Relaxed surfaces of Mo3Sn (Pm-3n)

Miller indices refer to the conventional cell with roughly a = 5.1 Å. A slab's termination, or an adsorbate's site, needn't be the most stable one. Unless it was free, the lattice is the bulk crystal's, which may come from another functional.

A (100) slab (36 Mo and 12 Sn atoms), relaxed in PBEsol:
48
Lattice="7.159 0 0 0 7.159 0 0 0 29.7665" pbc="T T F"
Mo 1.79 1.79 7.637
Sn 7.001 3.738 8.174
Sn 3.738 7.001 8.174
Mo 6.335 0.994 8.732
Mo 4.403 2.586 8.732
Mo 2.586 4.403 8.732
Mo 0.994 6.335 8.732
Mo 5.369 5.369 9.729
Mo 1.79 1.79 9.868
Mo 4.432 0.892 11.011
Mo 6.306 2.687 11.011
Mo 0.892 4.432 11.011
Mo 2.687 6.306 11.011
Sn 3.599 3.599 11.156
Sn 7.139 7.139 11.156
Mo 5.369 5.369 12.277
Mo 1.79 1.79 12.417
Mo 6.266 0.897 13.65
Mo 4.472 2.683 13.65
Sn 7.145 3.594 13.572
Mo 2.683 4.472 13.65
Mo 0.897 6.266 13.65
Sn 3.594 7.145 13.572
Mo 1.79 1.79 14.883
Mo 5.369 5.369 14.883
Mo 4.476 0.893 16.117
Mo 6.262 2.687 16.117
Mo 0.893 4.476 16.117
Mo 2.687 6.262 16.117
Sn 0.014 0.014 16.195
Sn 3.565 3.565 16.195
Mo 5.369 5.369 17.349
Mo 1.79 1.79 17.489
Sn 3.56 0.02 18.611
Sn 0.02 3.56 18.611
Mo 6.267 0.852 18.756
Mo 4.472 2.727 18.756
Mo 2.727 4.472 18.756
Mo 0.852 6.267 18.756
Mo 5.369 5.369 19.899
Mo 1.79 1.79 20.038
Mo 4.573 0.824 21.035
Mo 6.165 2.756 21.035
Mo 0.824 4.573 21.035
Mo 2.756 6.165 21.035
Sn 0.158 0.158 21.593
Sn 3.421 3.421 21.593
Mo 5.369 5.369 22.13

A (100) slab (18 Mo and 6 Sn atoms), relaxed in PBEsol with the first 8 atoms held:
24
Lattice="5.0622 0 0 0 5.0622 0 0 0 28.501" pbc="T T F"
Sn 0 0 12.352
Mo 2.531 1.266 12.352
Mo 2.531 3.797 12.352
Mo 0 2.531 13.618
Mo 1.266 0 14.883
Mo 3.797 0 14.883
Sn 2.531 2.531 14.883
Mo 0 2.531 16.149
Sn 0 0 7.028
Mo 2.531 1.238 7.531
Mo 2.531 3.824 7.531
Mo 0 2.531 8.463
Mo 1.237 0 9.777
Mo 3.825 0 9.777
Sn 2.531 2.531 9.898
Mo 0 2.531 11.013
Sn 0 0 17.389
Mo 2.531 1.292 17.488
Mo 2.531 3.771 17.488
Mo 0 2.531 18.705
Mo 1.265 0 19.868
Mo 3.797 0 19.868
Sn 2.531 2.531 20.257
Mo 0 2.531 20.996

A (210) slab (60 Mo and 20 Sn atoms), relaxed in PBEsol:
80
Lattice="5.0622 0 0 0 22.6387 0 0 0 25.8994" pbc="T T F"
Sn 0 0.053 7.182
Sn 2.531 14.56 7.946
Sn 2.531 3.276 7.953
Mo 0 4.555 8.209
Mo 0 15.813 8.188
Mo 2.531 0.451 8.421
Mo 2.531 6.043 8.602
Mo 1.23 9.284 8.638
Mo 3.832 9.284 8.638
Mo 2.531 11.82 8.59
Mo 2.531 17.317 8.597
Mo 1.232 20.556 8.575
Mo 3.83 20.556 8.575
Mo 0 2.31 9.001
Mo 0 13.626 9.05
Sn 0 18.216 9.324
Sn 0 6.949 9.357
Mo 0 11.333 10.012
Mo 0 0.019 10.103
Mo 2.531 1.765 10.56
Mo 1.275 4.554 10.601
Mo 3.787 4.554 10.601
Mo 2.531 13.104 10.625
Mo 1.278 15.843 10.608
Mo 3.784 15.843 10.608
Mo 2.531 7.348 10.674
Mo 2.531 18.64 10.655
Sn 2.531 10.226 10.838
Sn 2.531 21.541 10.76
Mo 0 20.376 11.22
Mo 0 9.093 11.275
Sn 0 2.306 11.787
Sn 0 13.599 11.842
Mo 0 6.779 12.324
Mo 0 18.087 12.302
Mo 1.24 0.004 12.913
Mo 3.822 0.004 12.913
Mo 2.531 2.845 12.899
Sn 2.531 5.66 12.95
Sn 2.531 16.979 12.95
Mo 2.531 19.8 12.937
Mo 2.531 8.474 13
Mo 1.24 11.316 12.986
Mo 3.822 11.316 12.986
Mo 2.531 14.158 12.963
Mo 0 4.54 13.576
Mo 0 15.871 13.597
Sn 0 9.013 14.112
Sn 0 20.359 14.058
Mo 0 2.226 14.624
Mo 0 13.582 14.679
Sn 2.531 1.093 15.061
Sn 2.531 12.417 15.139
Mo 2.531 3.971 15.226
Mo 2.531 15.318 15.244
Mo 1.275 6.765 15.298
Mo 3.787 6.765 15.298
Mo 2.531 9.554 15.339
Mo 1.278 18.115 15.291
Mo 3.784 18.115 15.291
Mo 2.531 20.854 15.274
Mo 0 11.3 15.797
Mo 0 22.625 15.888
Sn 0 4.37 16.542
Sn 0 15.742 16.576
Mo 0 20.332 16.849
Mo 0 9.009 16.898
Mo 1.23 2.036 17.262
Mo 3.832 2.036 17.262
Mo 2.531 5.277 17.297
Mo 1.232 13.402 17.324
Mo 3.83 13.402 17.324
Mo 2.531 16.641 17.302
Mo 2.531 22.138 17.31
Mo 2.531 10.869 17.478
Mo 0 6.764 17.69
Mo 0 18.145 17.711
Sn 2.531 8.043 17.946
Sn 2.531 19.399 17.954
Sn 0 11.267 18.718

A (211) slab (30 Mo and 10 Sn atoms), relaxed in PBEsol:
40
Lattice="7.159 0 0 0 8.7679 0 0 0 23.8798" pbc="T T F"
Sn 7.003 2.836 7.531
Sn 0.156 7.22 7.531
Mo 2.574 3.676 7.568
Mo 4.585 8.06 7.568
Mo 1.948 0.751 7.86
Mo 5.211 5.134 7.86
Mo 4.302 2.257 8.375
Mo 2.857 6.641 8.375
Mo 6.226 0.692 9.318
Mo 0.933 5.076 9.318
Mo 1.69 2.204 9.803
Mo 5.469 6.588 9.803
Sn 3.542 0.016 9.977
Sn 3.617 4.4 9.977
Mo 6.333 3.641 10.343
Mo 0.826 8.025 10.343
Mo 4.506 2.175 11.386
Mo 2.653 6.559 11.386
Sn 0 1.461 11.94
Mo 1.758 3.653 11.94
Sn 0 5.845 11.94
Mo 5.401 8.037 11.94
Mo 2.653 0.747 12.494
Mo 4.506 5.131 12.494
Mo 6.333 3.665 13.536
Mo 0.826 8.049 13.536
Sn 3.617 2.907 13.903
Sn 3.542 7.291 13.903
Mo 5.469 0.719 14.077
Mo 1.69 5.103 14.077
Mo 0.933 2.23 14.562
Mo 6.226 6.614 14.562
Mo 2.857 0.666 15.504
Mo 4.302 5.049 15.504
Mo 5.211 2.172 16.02
Mo 1.948 6.556 16.02
Sn 0.156 0.086 16.348
Mo 2.574 3.631 16.312
Sn 7.003 4.47 16.348
Mo 4.585 8.015 16.312

A (110) slab (18 Mo and 6 Sn atoms), relaxed in PBEsol:
24
Lattice="5.0622 0 0 0 7.159 0 0 0 25.3185" pbc="T T F"
Sn 2.531 7.155 7.224
Mo 2.531 4.458 8.308
Mo 0 6.456 8.257
Mo 1.297 1.753 9.173
Mo 3.765 1.753 9.173
Mo 0 4.456 9.72
Mo 2.531 6.203 9.923
Sn 2.531 3.588 10.908
Sn 0 7.116 10.911
Mo 0 2.687 11.732
Mo 2.531 0.915 11.764
Mo 1.266 5.364 12.659
Mo 3.797 5.364 12.659
Mo 0 0.915 13.554
Mo 2.531 2.687 13.587
Sn 0 3.588 14.411
Sn 2.531 7.116 14.408
Mo 0 6.203 15.395
Mo 2.531 4.456 15.598
Mo 1.234 1.753 16.146
Mo 3.828 1.753 16.146
Mo 0 4.458 17.011
Mo 2.531 6.456 17.061
Sn 0 7.155 18.094

A (310) slab (84 Mo and 28 Sn atoms), relaxed in PBEsol:
112
Lattice="5.0622 0 0 0 32.016 0 0 0 25.7856" pbc="T T F"
Sn 2.531 19.329 7.528
Sn 2.531 3.045 7.601
Mo 1.261 29.691 7.706
Mo 3.801 29.691 7.706
Mo 2.531 16.632 7.849
Mo 2.531 0.273 7.931
Sn 0 11.208 7.881
Mo 0 4.248 8.008
Mo 0 20.424 8.016
Sn 0 27.205 7.971
Mo 0 18.107 8.506
Mo 0 1.974 8.594
Mo 2.531 5.688 8.601
Mo 2.531 21.859 8.663
Mo 1.226 8.889 8.982
Mo 3.836 8.889 8.982
Sn 2.531 14.219 9.048
Mo 2.531 11.405 9.164
Mo 0 15.688 9.232
Mo 1.269 25.052 9.241
Mo 3.793 25.052 9.241
Mo 0 31.603 9.255
Sn 0 6.476 9.447
Mo 2.531 27.635 9.395
Sn 0 22.636 9.503
Mo 0 13.248 9.937
Mo 2.531 17.309 10.002
Sn 2.531 30.449 9.975
Mo 2.531 1.287 10.107
Mo 0 29.237 10.255
Mo 1.281 3.976 10.418
Mo 3.781 3.976 10.418
Mo 1.283 20.088 10.393
Mo 3.779 20.088 10.393
Mo 0 10.815 10.749
Mo 2.531 6.734 10.819
Mo 2.531 22.85 10.925
Mo 0 26.877 11.03
Sn 2.531 9.591 11.269
Sn 0 17.685 11.261
Sn 0 1.603 11.371
Mo 2.531 12.457 11.4
Mo 0 8.388 11.585
Sn 2.531 25.707 11.595
Mo 1.287 15.183 11.787
Mo 3.775 15.183 11.787
Mo 0 24.441 11.766
Mo 2.531 28.442 11.847
Mo 1.234 31.222 12.245
Mo 3.828 31.222 12.245
Mo 0 5.986 12.382
Mo 0 22.003 12.423
Mo 2.531 18.06 12.457
Mo 2.531 2.009 12.566
Sn 0 12.822 12.71
Sn 2.531 4.802 12.893
Sn 2.531 20.81 12.893
Sn 0 28.798 13.075
Mo 2.531 7.595 13.22
Mo 2.531 23.561 13.328
Mo 0 3.619 13.404
Mo 0 19.618 13.363
Mo 1.234 10.399 13.54
Mo 3.828 10.399 13.54
Mo 2.531 13.179 13.939
Mo 0 17.18 14.019
Mo 1.287 26.438 13.998
Mo 3.775 26.438 13.998
Mo 0 1.217 14.2
Sn 2.531 15.914 14.19
Sn 0 8.002 14.415
Mo 2.531 29.164 14.385
Sn 2.531 0.014 14.517
Sn 0 23.936 14.524
Mo 0 14.743 14.756
Mo 2.531 18.771 14.861
Mo 2.531 2.87 14.967
Mo 0 30.806 15.036
Mo 1.281 5.629 15.367
Mo 3.781 5.629 15.367
Mo 1.283 21.533 15.393
Mo 3.779 21.533 15.393
Mo 0 12.384 15.531
Mo 2.531 8.318 15.678
Sn 2.531 11.172 15.81
Mo 2.531 24.312 15.783
Mo 0 28.373 15.849
Sn 0 3.129 16.339
Sn 0 18.985 16.283
Mo 2.531 13.985 16.39
Mo 0 10.017 16.53
Mo 1.269 16.569 16.545
Mo 3.793 16.569 16.545
Mo 0 25.933 16.554
Mo 2.531 30.216 16.622
Sn 2.531 27.402 16.738
Mo 1.226 0.716 16.804
Mo 3.836 0.716 16.804
Mo 2.531 19.762 17.122
Mo 2.531 3.917 17.184
Mo 0 7.631 17.191
Mo 0 23.513 17.279
Mo 0 5.357 17.777
Sn 0 14.416 17.815
Mo 0 21.197 17.77
Mo 2.531 9.332 17.855
Mo 2.531 24.989 17.937
Sn 0 30.413 17.905
Mo 1.261 11.93 18.08
Mo 3.801 11.93 18.08
Sn 2.531 6.56 18.185
Sn 2.531 22.292 18.258
